Relaxed structures from a DFT study of Co(EtCp)2 adsorbed on bare Cu(111)

They can include metastable forms and reference structures, such as a clean host or a free molecule. Learned potentials proposed many of the starting structures, and made any amorphous part.

The free adsorbate (C14CoH18, net moment 1 μB), relaxed in r2SCAN+rVV10:
33
C14CoH18
Co -0.913 -0.057 -0.812
C -1.349 -2.098 -0.494
C -0.623 -1.543 0.618
C 0.676 -2.081 1.14
C 1.187 -1.387 2.394
C -1.431 -0.521 1.201
C -2.57 -0.355 0.378
C -2.532 -1.357 -0.656
H -1.001 -2.9 -1.127
H 1.433 -2.034 0.35
H 0.54 -3.148 1.35
H 2.137 -1.816 2.714
H 1.341 -0.321 2.225
H 0.477 -1.494 3.216
H -1.173 0.081 2.058
H -3.352 0.376 0.516
H -3.271 -1.49 -1.431
C -0.388 1.977 -1.125
C 0.773 1.18 -1.059
C 1.939 1.34 -0.136
C 1.657 2.233 1.064
C 0.679 0.194 -2.114
C -0.513 0.409 -2.836
C -1.22 1.452 -2.167
H -0.649 2.782 -0.457
H 2.268 0.351 0.198
H 2.782 1.753 -0.704
H 0.793 1.872 1.625
H 1.444 3.256 0.751
H 2.514 2.264 1.739
H 1.422 -0.564 -2.318
H -0.878 -0.179 -3.664
H -2.196 1.825 -2.437

A slab (C14CoCu108H18), relaxed in r2SCAN+rVV10 with the first 54 atoms held:
141
Lattice="13.0813 0 0 -6.5407 11.3288 0 0 0 30" pbc="T T F"
Cu 2.907 0 5
Cu 7.267 0 5
Cu 11.628 0 5
Cu 0.727 1.259 5
Cu 5.087 1.259 5
Cu 9.448 1.259 5
Cu -1.454 2.518 5
Cu 2.907 2.518 5
Cu 7.267 2.518 5
Cu 0.727 3.776 5
Cu 5.087 3.776 5
Cu 9.448 3.776 5
Cu -1.454 5.035 5
Cu 2.907 5.035 5
Cu 7.267 5.035 5
Cu -3.634 6.294 5
Cu 0.727 6.294 5
Cu 5.087 6.294 5
Cu -1.454 7.553 5
Cu 2.907 7.553 5
Cu 7.267 7.553 5
Cu -3.634 8.811 5
Cu 0.727 8.811 5
Cu 5.087 8.811 5
Cu -5.814 10.07 5
Cu -1.454 10.07 5
Cu 2.907 10.07 5
Cu 1.454 0 7.056
Cu 5.814 0 7.056
Cu 10.174 0 7.056
Cu -0.727 1.259 7.056
Cu 3.634 1.259 7.056
Cu 7.994 1.259 7.056
Cu 1.454 2.518 7.056
Cu 5.814 2.518 7.056
Cu 10.174 2.518 7.056
Cu -0.727 3.776 7.056
Cu 3.634 3.776 7.056
Cu 7.994 3.776 7.056
Cu -2.907 5.035 7.056
Cu 1.454 5.035 7.056
Cu 5.814 5.035 7.056
Cu -0.727 6.294 7.056
Cu 3.634 6.294 7.056
Cu 7.994 6.294 7.056
Cu -2.907 7.553 7.056
Cu 1.454 7.553 7.056
Cu 5.814 7.553 7.056
Cu -5.087 8.811 7.056
Cu -0.727 8.811 7.056
Cu 3.634 8.811 7.056
Cu -2.907 10.07 7.056
Cu 1.454 10.07 7.056
Cu 5.814 10.07 7.056
Cu 2.176 1.245 9.103
Cu 10.894 1.249 9.098
Cu 6.529 1.25 9.093
Cu -0.005 2.504 9.101
Cu 4.352 2.506 9.103
Cu 8.711 2.509 9.096
Cu 2.172 3.762 9.104
Cu 6.53 3.77 9.098
Cu 10.894 3.765 9.1
Cu -0.008 5.019 9.104
Cu 4.351 5.023 9.103
Cu 8.711 5.025 9.101
Cu -2.188 6.28 9.104
Cu 2.169 6.278 9.1
Cu 6.532 6.283 9.103
Cu -0.01 7.533 9.098
Cu 4.352 7.537 9.096
Cu 8.715 7.54 9.103
Cu -2.187 8.796 9.104
Cu 2.17 8.795 9.095
Cu 6.538 8.799 9.097
Cu -4.362 10.057 9.102
Cu -0.011 10.052 9.093
Cu 4.353 10.058 9.1
Cu -2.187 11.315 9.104
Cu 2.175 11.316 9.1
Cu 6.541 11.317 9.094
Cu 0.719 1.241 11.146
Cu 5.074 1.241 11.147
Cu 9.438 1.254 11.129
Cu 2.896 2.499 11.146
Cu 7.25 2.506 11.13
Cu 11.622 2.505 11.14
Cu 0.716 3.757 11.148
Cu 5.075 3.759 11.145
Cu 9.437 3.764 11.139
Cu -1.464 5.017 11.147
Cu 2.895 5.016 11.146
Cu 7.256 5.018 11.145
Cu 0.715 6.274 11.147
Cu 5.076 6.275 11.145
Cu 9.437 6.276 11.147
Cu -1.465 7.532 11.148
Cu 2.895 7.528 11.135
Cu 7.259 7.534 11.144
Cu -3.644 8.793 11.148
Cu 0.708 8.785 11.129
Cu 5.082 8.786 11.124
Cu -1.466 10.05 11.149
Cu 2.895 10.039 11.133
Cu 7.262 10.053 11.139
Cu -3.643 11.31 11.149
Cu 0.702 11.31 11.108
Cu 5.091 11.315 11.12
H 5.513 8.982 13.548
H 7.588 0.042 13.596
C 2.111 11.301 13.783
H 2.463 9.093 13.903
C 9.535 1.072 14.003
H 9.262 2.117 13.983
C 2.861 10.097 13.952
C 10.823 0.542 14.311
C 4.21 10.444 14.29
H -6.082 10.818 14.287
H 11.701 1.126 14.541
C 5.32 9.475 14.517
H 0.045 9.578 14.74
C 6.611 10.102 15.016
H 4.977 8.675 15.181
H 7.374 9.336 15.156
H -1.607 9.755 15.305
C -0.568 9.725 15.632
H 6.12 0.549 15.741
Co 2.885 11.217 15.653
H 6.466 10.622 15.968
H -0.447 8.847 16.27
C -0.204 11.009 16.369
C 1.217 11.095 16.833
H 8.102 1.972 16.942
H 1.89 8.964 16.952
C 8.484 0.973 17.091
C 2.112 10.01 17.098
H -0.848 11.114 17.251
C 9.803 0.635 17.515
C 3.368 10.543 17.513
H 10.594 1.332 17.747
H 4.254 9.971 17.742

A slab (C14CoCu108H18, net moment 0.1 μB), relaxed in r2SCAN+rVV10 with the first 54 atoms held:
141
Lattice="13.0813 0 0 -6.5407 11.3288 0 0 0 30" pbc="T T F"
Cu 2.907 0 5
Cu 7.267 0 5
Cu 11.628 0 5
Cu 0.727 1.259 5
Cu 5.087 1.259 5
Cu 9.448 1.259 5
Cu -1.454 2.518 5
Cu 2.907 2.518 5
Cu 7.267 2.518 5
Cu 0.727 3.776 5
Cu 5.087 3.776 5
Cu 9.448 3.776 5
Cu -1.454 5.035 5
Cu 2.907 5.035 5
Cu 7.267 5.035 5
Cu -3.634 6.294 5
Cu 0.727 6.294 5
Cu 5.087 6.294 5
Cu -1.454 7.553 5
Cu 2.907 7.553 5
Cu 7.267 7.553 5
Cu -3.634 8.811 5
Cu 0.727 8.811 5
Cu 5.087 8.811 5
Cu -5.814 10.07 5
Cu -1.454 10.07 5
Cu 2.907 10.07 5
Cu 1.454 0 7.056
Cu 5.814 0 7.056
Cu 10.174 0 7.056
Cu -0.727 1.259 7.056
Cu 3.634 1.259 7.056
Cu 7.994 1.259 7.056
Cu 1.454 2.518 7.056
Cu 5.814 2.518 7.056
Cu 10.174 2.518 7.056
Cu -0.727 3.776 7.056
Cu 3.634 3.776 7.056
Cu 7.994 3.776 7.056
Cu -2.907 5.035 7.056
Cu 1.454 5.035 7.056
Cu 5.814 5.035 7.056
Cu -0.727 6.294 7.056
Cu 3.634 6.294 7.056
Cu 7.994 6.294 7.056
Cu -2.907 7.553 7.056
Cu 1.454 7.553 7.056
Cu 5.814 7.553 7.056
Cu -5.087 8.811 7.056
Cu -0.727 8.811 7.056
Cu 3.634 8.811 7.056
Cu -2.907 10.07 7.056
Cu 1.454 10.07 7.056
Cu 5.814 10.07 7.056
Cu 2.172 1.247 9.104
Cu 6.533 1.245 9.104
Cu 10.892 1.244 9.103
Cu -0.008 2.503 9.101
Cu 4.354 2.505 9.104
Cu 8.711 2.5 9.1
Cu 2.175 3.763 9.102
Cu 6.533 3.762 9.104
Cu 10.892 3.759 9.094
Cu -0.003 5.022 9.093
Cu 4.355 5.021 9.104
Cu 8.711 5.019 9.096
Cu -2.19 6.281 9.089
Cu 2.176 6.281 9.102
Cu 6.533 6.279 9.102
Cu -0.004 7.54 9.095
Cu 4.354 7.539 9.105
Cu 8.711 7.54 9.094
Cu -2.187 8.8 9.094
Cu 2.175 8.798 9.103
Cu 6.533 8.799 9.102
Cu -4.37 10.06 9.099
Cu -0.006 10.057 9.101
Cu 4.353 10.056 9.104
Cu -2.188 11.318 9.101
Cu 2.173 11.314 9.104
Cu 6.532 11.316 9.104
Cu 0.716 1.24 11.146
Cu 5.077 1.238 11.146
Cu 9.436 1.24 11.147
Cu 2.897 2.498 11.145
Cu 7.258 2.499 11.149
Cu 11.617 2.499 11.143
Cu 0.716 3.757 11.138
Cu 5.078 3.757 11.148
Cu 9.435 3.756 11.134
Cu -1.461 5.017 11.111
Cu 2.897 5.017 11.145
Cu 7.259 5.017 11.15
Cu 0.716 6.276 11.138
Cu 5.079 6.274 11.149
Cu 9.437 6.272 11.127
Cu -1.462 7.53 11.124
Cu 2.896 7.532 11.149
Cu 7.258 7.532 11.139
Cu -3.645 8.793 11.126
Cu 0.716 8.789 11.141
Cu 5.077 8.791 11.147
Cu -1.465 10.05 11.136
Cu 2.895 10.05 11.147
Cu 7.257 10.05 11.146
Cu -3.644 11.309 11.147
Cu 0.716 11.309 11.145
Cu 5.076 11.31 11.146
H -2.214 4.783 13.44
H -2.602 8.15 13.539
H 0.057 6.204 13.868
H 8.096 7.028 13.961
H 0.791 3.824 14.076
H -0.213 8.534 14.113
H -1.023 10.094 14.111
H 2.12 4.942 14.367
C -2.21 4.788 14.525
C -3.066 8.021 14.511
C 8.745 7.42 14.733
C -0.434 9.41 14.727
C 1.165 4.59 14.761
C 0.175 5.754 14.861
H 8.847 3.993 15.008
H 0.513 9.901 14.953
C -1.152 5.283 15.345
C 9.797 4.371 15.357
H 0.57 6.528 15.526
H 1.334 4.125 15.735
Co -2.895 6.337 15.67
C -2.487 8.356 15.771
C -1.177 9.041 16.005
C 8.52 7.383 16.141
H 7.659 6.957 16.633
H -1.385 9.949 16.583
C 10.179 4.605 16.712
C -1.594 5.174 16.702
H -0.55 8.419 16.653
C -3.42 7.947 16.779
H 9.566 4.433 17.584
H -1.039 5.503 17.569
H -3.264 8.031 17.845

The free adsorbate (C14CoH18, net moment 1 μB), relaxed in r2SCAN+rVV10:
33
C14CoH18
Co -0.97 -0.274 0.131
C -2.196 0.981 -1.067
C -0.822 1.282 -1.242
C -0.193 2.626 -1.043
C 1.316 2.597 -0.844
C -0.178 0.096 -1.764
C -1.139 -0.928 -1.86
C -2.376 -0.4 -1.36
H -2.944 1.654 -0.677
H -0.674 3.117 -0.192
H -0.426 3.246 -1.917
H 1.705 3.602 -0.676
H 1.585 1.981 0.016
H 1.825 2.189 -1.718
H 0.869 0.012 -2.014
H -0.965 -1.944 -2.177
H -3.3 -0.95 -1.27
C -0.43 -1.909 1.357
C 0.571 -0.921 1.415
C 2.022 -1.07 1.082
C 2.328 -2.252 0.172
C -0.059 0.292 1.888
C -1.42 0.026 2.18
C -1.673 -1.308 1.759
H -0.311 -2.92 1
H 2.376 -0.144 0.618
H 2.592 -1.17 2.014
H 1.757 -2.184 -0.755
H 2.071 -3.198 0.653
H 3.389 -2.288 -0.078
H 0.449 1.233 2.041
H -2.15 0.734 2.539
H -2.628 -1.809 1.789

A slab (C14CoCu108H18), relaxed in rev-vdW-DF2 with the first 54 atoms held:
141
Lattice="13.2553 0 0 -6.6277 11.4794 0 0 0 30.399" pbc="T T F"
Cu 2.946 0 5.066
Cu 7.364 0 5.066
Cu 11.783 0 5.066
Cu 0.737 1.276 5.066
Cu 5.155 1.276 5.066
Cu 9.574 1.276 5.066
Cu -1.473 2.551 5.066
Cu 2.946 2.551 5.066
Cu 7.364 2.551 5.066
Cu 0.737 3.826 5.066
Cu 5.155 3.826 5.066
Cu 9.574 3.826 5.066
Cu -1.473 5.102 5.066
Cu 2.946 5.102 5.066
Cu 7.364 5.102 5.066
Cu -3.682 6.378 5.066
Cu 0.737 6.378 5.066
Cu 5.155 6.378 5.066
Cu -1.473 7.654 5.066
Cu 2.946 7.654 5.066
Cu 7.364 7.654 5.066
Cu -3.682 8.928 5.066
Cu 0.737 8.928 5.066
Cu 5.155 8.928 5.066
Cu -5.891 10.204 5.066
Cu -1.473 10.204 5.066
Cu 2.946 10.204 5.066
Cu 1.473 0 7.15
Cu 5.891 0 7.15
Cu 10.309 0 7.15
Cu -0.737 1.276 7.15
Cu 3.682 1.276 7.15
Cu 8.1 1.276 7.15
Cu 1.473 2.551 7.15
Cu 5.891 2.551 7.15
Cu 10.309 2.551 7.15
Cu -0.737 3.826 7.15
Cu 3.682 3.826 7.15
Cu 8.1 3.826 7.15
Cu -2.946 5.102 7.15
Cu 1.473 5.102 7.15
Cu 5.891 5.102 7.15
Cu -0.737 6.378 7.15
Cu 3.682 6.378 7.15
Cu 8.1 6.378 7.15
Cu -2.946 7.654 7.15
Cu 1.473 7.654 7.15
Cu 5.891 7.654 7.15
Cu -5.155 8.928 7.15
Cu -0.737 8.928 7.15
Cu 3.682 8.928 7.15
Cu -2.946 10.204 7.15
Cu 1.473 10.204 7.15
Cu 5.891 10.204 7.15
Cu 2.201 1.257 9.223
Cu 6.617 1.256 9.222
Cu 11.032 1.25 9.21
Cu -0.005 2.531 9.21
Cu 4.41 2.533 9.223
Cu 8.825 2.53 9.216
Cu 2.206 3.809 9.216
Cu 6.617 3.808 9.222
Cu 11.034 3.81 9.213
Cu -0.009 5.083 9.212
Cu 4.411 5.084 9.223
Cu 8.825 5.085 9.219
Cu -2.221 6.359 9.218
Cu 2.203 6.359 9.218
Cu 6.618 6.361 9.222
Cu -0.009 7.636 9.214
Cu 4.41 7.635 9.222
Cu 8.824 7.64 9.218
Cu -2.222 8.915 9.217
Cu 2.2 8.909 9.221
Cu 6.617 8.912 9.223
Cu -4.43 10.188 9.223
Cu -0.012 10.186 9.221
Cu 4.407 10.184 9.222
Cu -2.22 11.462 9.223
Cu 2.196 11.457 9.219
Cu 6.617 11.461 9.222
Cu 11.772 2.512 11.25
Cu 0.722 1.248 11.296
Cu 5.14 1.248 11.296
Cu 9.556 1.244 11.284
Cu 2.932 2.524 11.297
Cu 7.349 2.523 11.295
Cu 0.73 3.796 11.274
Cu 5.141 3.799 11.297
Cu 9.552 3.798 11.278
Cu -1.482 5.078 11.282
Cu 2.931 5.074 11.296
Cu 7.348 5.075 11.296
Cu 0.725 6.351 11.276
Cu 5.14 6.35 11.296
Cu 9.552 6.358 11.282
Cu -1.488 7.631 11.275
Cu 2.931 7.625 11.293
Cu 7.348 7.628 11.297
Cu -3.697 8.903 11.296
Cu 0.721 8.902 11.288
Cu 5.139 8.902 11.296
Cu -1.488 10.177 11.296
Cu 2.93 10.176 11.296
Cu 7.349 10.178 11.297
Cu -3.697 11.453 11.297
Cu 0.721 11.451 11.297
Cu 5.139 11.451 11.295
H 10.928 2.702 13.803
H -0.342 4.542 13.9
H -1.469 7.867 13.9
H 0.733 6.693 14.01
C 10.816 3.75 14.077
C -1.39 4.727 14.125
C 9.613 4.374 14.54
H 0.141 2.288 14.598
H 8.641 3.894 14.628
C -1.934 5.956 14.636
C -1.22 7.258 14.797
C 9.926 5.724 14.884
C 0.297 7.154 14.912
H 0.745 8.154 15.002
H 1.752 1.836 15.169
H 9.228 6.461 15.276
C 0.722 2.032 15.497
H -1.65 7.806 15.653
H 0.602 6.556 15.784
H 0.318 1.093 15.903
Co -2.194 4.419 15.989
H 1.186 4.056 16.127
C 0.698 3.156 16.535
H 11.329 1.712 16.654
C -0.663 3.532 17.043
C 11.412 2.716 17.064
H 1.308 2.855 17.407
C -1.026 4.796 17.627
C 10.343 3.466 17.652
H -0.362 5.651 17.735
H 9.318 3.126 17.774
C -2.402 4.754 18.008
H -2.97 5.568 18.451

A slab (C14CoCu108H18), relaxed in vdW-DF2 with the first 54 atoms held:
141
Lattice="13.7917 0 0 -6.8958 11.9439 0 0 0 31.629" pbc="T T F"
Cu 3.065 0 5.271
Cu 7.662 0 5.271
Cu 12.259 0 5.271
Cu 0.766 1.327 5.271
Cu 5.363 1.327 5.271
Cu 9.961 1.327 5.271
Cu -1.533 2.655 5.271
Cu 3.065 2.655 5.271
Cu 7.662 2.655 5.271
Cu 0.767 3.981 5.271
Cu 5.363 3.981 5.271
Cu 9.961 3.981 5.271
Cu -1.533 5.308 5.271
Cu 3.065 5.308 5.271
Cu 7.662 5.308 5.271
Cu -3.831 6.636 5.271
Cu 0.766 6.636 5.271
Cu 5.363 6.636 5.271
Cu -1.533 7.963 5.271
Cu 3.065 7.963 5.271
Cu 7.662 7.963 5.271
Cu -3.831 9.289 5.271
Cu 0.767 9.289 5.271
Cu 5.363 9.289 5.271
Cu -6.13 10.617 5.271
Cu -1.533 10.617 5.271
Cu 3.065 10.617 5.271
Cu 1.533 0 7.439
Cu 6.13 0 7.439
Cu 10.726 0 7.439
Cu -0.766 1.327 7.439
Cu 3.831 1.327 7.439
Cu 8.428 1.327 7.439
Cu 1.533 2.655 7.439
Cu 6.13 2.655 7.439
Cu 10.726 2.655 7.439
Cu -0.766 3.981 7.439
Cu 3.831 3.981 7.439
Cu 8.428 3.981 7.439
Cu -3.065 5.308 7.439
Cu 1.533 5.308 7.439
Cu 6.13 5.308 7.439
Cu -0.767 6.636 7.439
Cu 3.831 6.636 7.439
Cu 8.428 6.636 7.439
Cu -3.065 7.963 7.439
Cu 1.533 7.963 7.439
Cu 6.13 7.963 7.439
Cu -5.363 9.289 7.439
Cu -0.767 9.289 7.439
Cu 3.831 9.289 7.439
Cu -3.065 10.617 7.439
Cu 1.533 10.617 7.439
Cu 6.13 10.617 7.439
Cu 2.285 1.298 9.592
Cu 6.88 1.298 9.593
Cu 11.472 1.29 9.58
Cu -0.012 2.622 9.577
Cu 4.583 2.625 9.593
Cu 9.176 2.623 9.588
Cu 2.291 3.953 9.584
Cu 6.881 3.953 9.593
Cu 11.474 3.953 9.58
Cu -0.015 5.28 9.577
Cu 4.585 5.28 9.592
Cu 9.177 5.282 9.59
Cu -2.318 6.611 9.585
Cu 2.288 6.607 9.586
Cu 6.881 6.608 9.593
Cu -0.016 7.937 9.584
Cu 4.584 7.934 9.592
Cu 9.177 7.938 9.591
Cu -2.317 9.266 9.589
Cu 2.283 9.261 9.591
Cu 6.88 9.262 9.593
Cu -4.614 10.59 9.594
Cu -0.018 10.59 9.591
Cu 4.581 10.586 9.592
Cu -2.315 11.916 9.593
Cu 2.28 11.912 9.591
Cu 6.88 11.914 9.592
Cu 12.237 2.601 11.707
Cu 0.752 3.935 11.721
Cu 9.932 3.939 11.742
Cu -1.554 5.271 11.723
Cu 0.748 6.595 11.729
Cu -1.557 7.925 11.744
Cu 0.742 1.286 11.756
Cu 5.34 1.285 11.757
Cu 9.936 1.283 11.751
Cu 3.043 2.612 11.759
Cu 7.639 2.611 11.759
Cu 5.341 3.939 11.758
Cu 3.042 5.265 11.757
Cu 7.639 5.267 11.759
Cu 5.34 6.593 11.756
Cu 9.935 6.597 11.753
Cu 3.042 7.92 11.753
Cu 7.639 7.921 11.758
Cu -3.854 9.248 11.759
Cu 0.742 9.249 11.75
Cu 5.34 9.248 11.756
Cu -1.556 10.574 11.758
Cu 3.041 10.574 11.757
Cu 7.638 10.576 11.758
Cu -3.855 11.903 11.759
Cu 0.742 11.901 11.758
Cu 5.339 11.901 11.757
H -0.153 4.722 14.436
H 11.758 2.796 14.523
H 0.926 6.884 14.672
H -1.352 7.952 14.683
C -1.149 4.836 14.832
C -2.146 3.806 14.886
H 0.769 2.53 15.114
H 2.455 2.186 15.48
C 10.489 4.345 15.538
C -1.677 6.018 15.46
C -1.018 7.371 15.556
C 0.523 7.356 15.572
H 0.91 8.376 15.6
H 9.57 3.816 15.732
C 1.461 2.275 15.92
C -3.011 5.7 15.895
H 1.18 1.292 16.306
H -3.678 6.378 16.404
H 0.909 6.818 16.442
H -1.404 7.898 16.435
H 1.824 4.296 16.629
Co -1.636 4.388 16.838
C 1.461 3.345 17.032
H 12.788 1.663 17.404
C 0.129 3.576 17.711
C -0.963 2.65 17.836
H 2.184 3.053 17.806
C -0.268 4.779 18.4
H 0.325 5.677 18.478
C 11.78 3.272 18.595
H 10.827 2.83 18.836
C -1.577 4.589 18.951
H -2.143 5.317 19.508

The free adsorbate (C14CoH18, net moment 1 μB), relaxed in rev-vdW-DF2:
33
C14CoH18
Co -0.982 -0.28 0.136
C -2.203 0.999 -1.05
C -0.82 1.275 -1.246
C -0.167 2.616 -1.078
C 1.343 2.575 -0.843
C -0.204 0.072 -1.776
C -1.189 -0.938 -1.854
C -2.413 -0.384 -1.336
H -2.939 1.694 -0.652
H -0.661 3.152 -0.25
H -0.37 3.213 -1.986
H 1.747 3.589 -0.723
H 1.585 2.001 0.063
H 1.869 2.107 -1.687
H 0.843 -0.033 -2.051
H -1.039 -1.965 -2.178
H -3.355 -0.919 -1.234
C -0.43 -1.923 1.35
C 0.566 -0.921 1.419
C 2.028 -1.058 1.111
C 2.365 -2.195 0.148
C -0.079 0.284 1.906
C -1.442 0.003 2.191
C -1.683 -1.335 1.755
H -0.299 -2.939 0.988
H 2.4 -0.103 0.704
H 2.576 -1.21 2.06
H 1.829 -2.074 -0.805
H 2.084 -3.172 0.568
H 3.443 -2.224 -0.064
H 0.424 1.235 2.074
H -2.185 0.704 2.562
H -2.641 -1.85 1.78

The free adsorbate (C14CoH18, net moment 1 μB), relaxed in vdW-DF2:
33
C14CoH18
Co -1.015 -0.288 0.144
C -2.226 1.065 -1.088
C -0.838 1.294 -1.322
C -0.133 2.625 -1.192
C 1.367 2.546 -0.839
C -0.28 0.066 -1.869
C -1.304 -0.908 -1.923
C -2.498 -0.31 -1.376
H -2.923 1.781 -0.681
H -0.654 3.229 -0.442
H -0.239 3.163 -2.143
H 1.801 3.547 -0.794
H 1.517 2.066 0.13
H 1.923 1.977 -1.586
H 0.746 -0.075 -2.174
H -1.2 -1.929 -2.254
H -3.452 -0.803 -1.265
C -0.399 -1.975 1.404
C 0.577 -0.95 1.484
C 2.056 -1.051 1.184
C 2.432 -2.125 0.143
C -0.09 0.235 2.006
C -1.448 -0.079 2.278
C -1.665 -1.419 1.821
H -0.249 -2.976 1.032
H 2.418 -0.074 0.847
H 2.59 -1.261 2.12
H 1.935 -1.936 -0.811
H 2.144 -3.123 0.481
H 3.511 -2.131 -0.028
H 0.394 1.181 2.197
H -2.197 0.593 2.665
H -2.602 -1.953 1.85
